Relaxed crystal structures

TcH2 (Fm-3m), relaxed in r2SCAN:
{"group": "Fm-3m", "cell": {"a": 4.319}, "sites": [["Tc", "4a", 0, 0, 0], ["H", "8c", 0.25, 0.25, 0.25]]}

PaN2 (Fm-3m), relaxed in PBEsol:
{"group": "Fm-3m", "cell": {"a": 5.373}, "sites": [["Pa", "4a", 0, 0, 0], ["N", "8c", 0.25, 0.25, 0.25]]}

Rh2S (Fm-3m), relaxed in PBEsol:
{"group": "Fm-3m", "cell": {"a": 5.521}, "sites": [["S", "4a", 0, 0, 0], ["Rh", "8c", 0.25, 0.25, 0.25]]}

Rh2Si (Fm-3m), relaxed in r2SCAN:
{"group": "Fm-3m", "cell": {"a": 5.572}, "sites": [["Si", "4a", 0, 0, 0], ["Rh", "8c", 0.25, 0.25, 0.25]]}

Ru2P (Fm-3m), relaxed in PBEsol:
{"group": "Fm-3m", "cell": {"a": 5.489}, "sites": [["P", "4a", 0, 0, 0], ["Ru", "8c", 0.25, 0.25, 0.25]]}

Pt2Si (Fm-3m), relaxed in r2SCAN:
{"group": "Fm-3m", "cell": {"a": 5.697}, "sites": [["Si", "4a", 0, 0, 0], ["Pt", "8c", 0.25, 0.25, 0.25]]}

PaH2 (Fm-3m), relaxed in PBEsol:
{"group": "Fm-3m", "cell": {"a": 5.223}, "sites": [["Pa", "4a", 0, 0, 0], ["H", "8c", 0.25, 0.25, 0.25]]}
